Relaxed structures: I4/mmm BaO2(001) on Pn-3m SiC2N4(110)

9 cells of BaO2(001) on 2 of SiC2N4(110), with [1-30] along [1-11]; the film is strained by +1.1% and −4.7% in the plane and +1.0% along its normal. The learned potential PET-MAD placed the film on the substrate, for up to three pairs of terminations. DFT then relaxed up to 6 Å on each side of the interface, with the rest of the substrate held and the rest of the film rigid, and the same atoms of each slab alone.

The interface (54 Ba, 32 C, 64 N, 108 O and 16 Si atoms), relaxed in r2SCAN+rVV10:
274
Lattice="6.6394 9.3895 0 -6.6394 9.3895 0 0 0 53.76" pbc="T T F"
N 1.835 4.974 7.179
N 1.835 14.364 7.179
C 1.459 5.056 8.296
C 1.459 14.445 8.296
N 1.134 5.14 9.521
N 1.134 14.53 9.521
N -1.977 10.89 10.402
N 4.663 10.89 10.402
C -1.572 2.673 10.518
N -1.181 6.465 10.541
C -1.572 12.063 10.518
N -1.181 15.854 10.541
N -1.087 3.739 10.589
Si -0.046 5.148 10.625
N -1.087 13.129 10.589
Si -0.046 14.537 10.625
C -1.906 7.362 10.755
C 4.734 7.362 10.755
N -2.762 8.237 10.999
N 3.877 8.237 10.999
Si -2.95 9.831 11.153
Si 3.689 9.831 11.153
N -4.212 10.392 12.055
N 2.428 10.392 12.055
N 0.525 5.235 12.215
N 0.525 14.624 12.215
C 1.457 4.982 12.941
C -4.943 9.843 12.879
C 1.696 9.843 12.879
C 1.457 14.372 12.941
N 2.354 4.695 13.687
N -5.674 9.389 13.687
N 0.966 9.389 13.687
N 2.354 14.084 13.687
Si 0 0 15.053
N -0.966 1.366 15.053
C -1.66 2.347 15.053
N -2.354 3.329 15.053
Si -3.32 4.695 15.053
Si 3.32 4.695 15.053
N -2.354 6.061 15.053
N 4.286 6.061 15.053
C -1.66 7.042 15.053
C 4.98 7.042 15.053
N -0.966 8.024 15.053
N 5.673 8.024 15.053
Si 0 9.389 15.053
N -0.966 10.755 15.053
C -1.66 11.737 15.053
N -2.354 12.718 15.053
N 2.354 4.695 16.419
N -5.674 9.389 16.419
N 0.966 9.389 16.419
N 2.354 14.084 16.419
C 1.66 4.695 17.4
C -4.98 9.389 17.4
C 1.66 9.389 17.4
C 1.66 14.084 17.4
N 0.966 4.695 18.381
N -4.286 9.389 18.381
N 2.354 9.389 18.381
N 0.966 14.084 18.381
C -1.66 2.347 19.747
N -0.966 3.329 19.747
Si 0 4.695 19.747
N -0.966 6.061 19.747
C -1.66 7.042 19.747
C 4.98 7.042 19.747
N -2.354 8.024 19.747
N 4.286 8.024 19.747
Si -3.32 9.389 19.747
Si 3.32 9.389 19.747
N -2.354 10.755 19.747
N 4.286 10.755 19.747
C -1.66 11.737 19.747
N -0.966 12.718 19.747
Si 0 14.084 19.747
N -0.966 15.45 19.747
N 0.958 4.697 21.131
N -4.322 9.397 21.108
N 2.336 9.356 21.127
N 0.988 14.097 21.115
C -5.165 8.96 21.845
C 1.94 13.958 21.833
C 1.552 8.861 21.894
C 1.786 4.637 21.998
N 2.921 13.868 22.539
N 0.61 17.909 22.576
N 0.761 8.357 22.669
N 2.62 4.646 22.872
N -1.795 12.339 23.331
N -1.462 9.935 23.378
C -1.627 11.137 23.378
N -1.807 2.964 24.013
Si -0.174 8.966 23.956
N 5.256 9.968 23.979
C 5.041 11.158 24.004
Si -3.019 13.317 24.017
Si 3.489 13.394 24.06
Si -0.046 18.31 24.091
C -1.71 6.535 24.625
N -0.975 7.533 24.641
C 1.563 11.239 24.642
N 2.194 12.298 24.637
N -2.123 14.733 24.639
C -1.432 15.752 24.609
N -0.741 16.775 24.642
N -2.444 5.546 24.664
N 0.925 10.182 24.693
N -5.427 10.001 24.792
C -4.758 11.041 24.762
N -4.073 12.069 24.783
O -0.965 5.164 27.437
O 1.995 7.255 27.408
O -3.165 8.308 27.421
O 4.948 9.358 27.394
O -0.218 10.398 27.421
O 2.728 12.471 27.423
O -2.421 13.525 27.412
O 0.523 15.611 27.421
O 1.247 2.047 27.486
Ba -1.325 2.566 28.217
Ba 1.624 4.65 28.2
Ba -3.532 5.704 28.184
Ba 4.582 6.739 28.157
Ba -0.589 7.775 28.172
Ba -5.743 8.833 28.191
Ba 2.355 9.864 28.164
Ba -2.81 10.914 28.198
Ba 0.157 13.001 28.193
O -0.944 5.178 28.927
O 1.999 7.264 28.9
O -3.168 8.303 28.912
O 4.947 9.343 28.887
O -0.24 10.386 28.912
O 2.747 12.485 28.914
O -2.435 13.508 28.903
O 0.523 15.603 28.912
O 1.249 2.05 28.971
O -1.332 2.561 30.866
O 1.626 4.653 30.864
O -3.541 5.693 30.863
O 4.574 6.735 30.861
O -0.589 7.779 30.863
O -5.755 8.821 30.864
O 2.363 9.868 30.861
O -2.801 10.91 30.864
O 0.148 12.994 30.863
Ba 1.255 2.042 31.611
Ba -0.959 5.173 31.603
Ba 1.993 7.259 31.596
Ba -3.171 8.301 31.6
Ba 4.943 9.342 31.596
Ba -0.22 10.386 31.599
Ba 2.729 12.475 31.602
Ba -2.434 13.518 31.6
Ba 0.517 15.605 31.598
O -1.327 2.563 32.343
O 1.624 4.65 32.343
O -3.54 5.693 32.343
O 4.574 6.736 32.343
O -0.589 7.779 32.343
O -5.753 8.823 32.343
O 2.361 9.866 32.343
O -2.803 10.909 32.343
O 0.148 12.996 32.343
O 1.256 2.042 34.291
O -0.957 5.172 34.291
O 1.994 7.258 34.291
O -3.17 8.302 34.291
O 4.944 9.345 34.291
O -0.22 10.388 34.291
O 2.731 12.475 34.291
O -2.433 13.518 34.291
O 0.518 15.604 34.291
Ba -1.325 2.565 35.038
Ba 1.625 4.651 35.038
Ba -3.538 5.695 35.038
Ba 4.576 6.738 35.038
Ba -0.588 7.781 35.038
Ba -5.752 8.825 35.038
Ba 2.363 9.868 35.038
Ba -2.801 10.911 35.038
Ba 0.15 12.998 35.038
O 1.255 2.042 35.783
O -0.958 5.171 35.783
O 1.993 7.258 35.783
O -3.171 8.301 35.783
O 4.943 9.345 35.783
O -0.221 10.388 35.783
O 2.73 12.474 35.783
O -2.434 13.518 35.783
O 0.517 15.604 35.783
O -1.326 2.563 37.731
O 1.625 4.65 37.731
O -3.539 5.693 37.731
O 4.576 6.737 37.731
O -0.588 7.78 37.731
O -5.752 8.823 37.731
O 2.362 9.866 37.731
O -2.801 10.91 37.731
O 0.149 12.996 37.731
Ba 1.257 2.043 38.477
Ba -0.957 5.173 38.477
Ba 1.994 7.26 38.477
Ba -3.17 8.303 38.477
Ba 4.945 9.346 38.477
Ba -0.219 10.389 38.477
Ba 2.732 12.476 38.477
Ba -2.432 13.519 38.477
Ba 0.519 15.606 38.477
O -1.327 2.563 39.223
O 1.624 4.65 39.223
O -3.54 5.693 39.223
O 4.574 6.736 39.223
O -0.589 7.779 39.223
O -5.753 8.823 39.223
O 2.361 9.866 39.223
O -2.803 10.909 39.223
O 0.148 12.996 39.223
O 1.256 2.042 41.171
O -0.957 5.172 41.171
O 1.994 7.258 41.171
O -3.17 8.302 41.171
O 4.944 9.345 41.171
O -0.22 10.388 41.171
O 2.731 12.475 41.171
O -2.433 13.518 41.171
O 0.518 15.604 41.171
Ba -1.325 2.56 41.904
Ba 1.625 4.647 41.904
Ba -3.539 5.69 41.904
Ba 4.576 6.734 41.904
Ba -0.588 7.777 41.904
Ba -5.752 8.82 41.904
Ba 2.363 9.863 41.904
Ba -2.801 10.907 41.904
Ba 0.15 12.993 41.904
O 1.254 2.043 42.65
O -0.959 5.173 42.65
O 1.992 7.259 42.65
O -3.172 8.302 42.65
O 4.942 9.346 42.65
O -0.222 10.389 42.65
O 2.729 12.476 42.65
O -2.435 13.519 42.65
O 0.516 15.605 42.65
O -1.33 2.554 44.576
O 1.621 4.64 44.576
O -3.544 5.683 44.576
O 4.571 6.727 44.576
O -0.593 7.77 44.576
O -5.757 8.813 44.576
O 2.358 9.857 44.576
O -2.806 10.9 44.576
O 0.145 12.986 44.576
Ba 1.255 2.03 45.311
Ba -0.958 5.16 45.311
Ba 1.992 7.247 45.311
Ba -3.171 8.29 45.311
Ba 4.943 9.333 45.311
Ba -0.221 10.377 45.311
Ba 2.73 12.463 45.311
Ba -2.434 13.506 45.311
Ba 0.517 15.593 45.311
O -1.329 2.552 46.069
O 1.621 4.638 46.069
O -3.542 5.682 46.069
O 4.572 6.725 46.069
O -0.592 7.768 46.069
O -5.756 8.812 46.069
O 2.359 9.855 46.069
O -2.805 10.898 46.069
O 0.146 12.985 46.069

The strained slab of I4/mmm BaO2(001) alone (54 Ba and 108 O atoms), relaxed in r2SCAN+rVV10:
162
Lattice="6.6394 9.3895 0 -6.6394 9.3895 0 0 0 32" pbc="T T F"
O 1.208 1.941 6.674
O -1.006 5.071 6.674
O 1.945 7.158 6.674
O -3.219 8.201 6.674
O 4.896 9.244 6.674
O -0.268 10.288 6.674
O 2.683 12.374 6.674
O -2.481 13.417 6.674
O 0.47 15.504 6.674
Ba -1.374 2.463 7.444
Ba 1.577 4.55 7.444
Ba -3.587 5.593 7.444
Ba 4.528 6.636 7.444
Ba -0.636 7.679 7.445
Ba -5.8 8.723 7.444
Ba 2.315 9.766 7.444
Ba -2.849 10.809 7.444
Ba 0.101 12.896 7.445
O 1.208 1.942 8.165
O -1.006 5.072 8.165
O 1.946 7.158 8.165
O -3.219 8.201 8.165
O 4.896 9.245 8.164
O -0.268 10.288 8.165
O 2.683 12.374 8.165
O -2.481 13.418 8.164
O 0.47 15.505 8.165
O -1.373 2.468 10.108
O 1.578 4.554 10.108
O -3.586 5.598 10.108
O 4.529 6.641 10.108
O -0.635 7.684 10.108
O -5.799 8.728 10.108
O 2.315 9.771 10.108
O -2.848 10.814 10.108
O 0.102 12.901 10.108
Ba 1.209 1.946 10.847
Ba -1.004 5.076 10.847
Ba 1.947 7.162 10.847
Ba -3.217 8.206 10.847
Ba 4.898 9.249 10.846
Ba -0.266 10.292 10.847
Ba 2.685 12.379 10.847
Ba -2.479 13.422 10.846
Ba 0.472 15.509 10.847
O -1.372 2.469 11.588
O 1.578 4.555 11.588
O -3.586 5.598 11.588
O 4.529 6.642 11.588
O -0.635 7.685 11.588
O -5.799 8.728 11.588
O 2.316 9.771 11.588
O -2.848 10.815 11.588
O 0.103 12.901 11.588
O 1.211 1.947 13.536
O -1.003 5.077 13.536
O 1.948 7.164 13.536
O -3.216 8.207 13.536
O 4.899 9.25 13.536
O -0.265 10.293 13.536
O 2.686 12.38 13.536
O -2.478 13.423 13.536
O 0.473 15.51 13.536
Ba -1.371 2.47 14.282
Ba 1.58 4.557 14.282
Ba -3.584 5.6 14.282
Ba 4.531 6.643 14.282
Ba -0.633 7.687 14.282
Ba -5.797 8.73 14.282
Ba 2.318 9.773 14.282
Ba -2.846 10.816 14.282
Ba 0.105 12.903 14.282
O 1.21 1.947 15.028
O -1.004 5.077 15.028
O 1.947 7.163 15.028
O -3.217 8.207 15.028
O 4.898 9.25 15.028
O -0.266 10.293 15.028
O 2.685 12.38 15.028
O -2.479 13.423 15.028
O 0.472 15.509 15.028
O -1.371 2.469 16.976
O 1.579 4.555 16.976
O -3.585 5.599 16.976
O 4.53 6.642 16.976
O -0.634 7.685 16.976
O -5.798 8.729 16.976
O 2.317 9.772 16.976
O -2.847 10.815 16.976
O 0.104 12.902 16.976
Ba 1.211 1.949 17.722
Ba -1.002 5.078 17.722
Ba 1.949 7.165 17.722
Ba -3.215 8.208 17.722
Ba 4.9 9.252 17.722
Ba -0.264 10.295 17.722
Ba 2.687 12.381 17.722
Ba -2.477 13.425 17.722
Ba 0.474 15.511 17.722
O -1.372 2.469 18.468
O 1.578 4.555 18.468
O -3.586 5.598 18.468
O 4.529 6.642 18.468
O -0.635 7.685 18.468
O -5.799 8.728 18.468
O 2.316 9.771 18.468
O -2.848 10.815 18.468
O 0.103 12.901 18.468
O 1.211 1.947 20.416
O -1.003 5.077 20.416
O 1.948 7.164 20.416
O -3.216 8.207 20.416
O 4.899 9.25 20.416
O -0.265 10.293 20.416
O 2.686 12.38 20.416
O -2.478 13.423 20.416
O 0.473 15.51 20.416
Ba -1.371 2.466 21.149
Ba 1.58 4.552 21.149
Ba -3.584 5.596 21.149
Ba 4.531 6.639 21.149
Ba -0.633 7.682 21.149
Ba -5.797 8.726 21.149
Ba 2.318 9.769 21.149
Ba -2.846 10.812 21.149
Ba 0.105 12.899 21.149
O 1.209 1.948 21.895
O -1.005 5.078 21.895
O 1.946 7.164 21.895
O -3.218 8.208 21.895
O 4.897 9.251 21.895
O -0.267 10.294 21.895
O 2.684 12.381 21.895
O -2.48 13.424 21.895
O 0.471 15.511 21.895
O -1.376 2.459 23.821
O 1.575 4.546 23.821
O -3.589 5.589 23.821
O 4.526 6.632 23.821
O -0.638 7.675 23.821
O -5.802 8.719 23.821
O 2.313 9.762 23.821
O -2.851 10.805 23.821
O 0.1 12.892 23.821
Ba 1.21 1.936 24.556
Ba -1.004 5.066 24.556
Ba 1.947 7.152 24.556
Ba -3.217 8.195 24.556
Ba 4.898 9.239 24.556
Ba -0.266 10.282 24.556
Ba 2.685 12.368 24.556
Ba -2.479 13.412 24.556
Ba 0.472 15.498 24.556
O -1.375 2.457 25.314
O 1.576 4.544 25.314
O -3.588 5.587 25.314
O 4.527 6.63 25.314
O -0.637 7.674 25.314
O -5.801 8.717 25.314
O 2.314 9.76 25.314
O -2.85 10.804 25.314
O 0.101 12.89 25.314
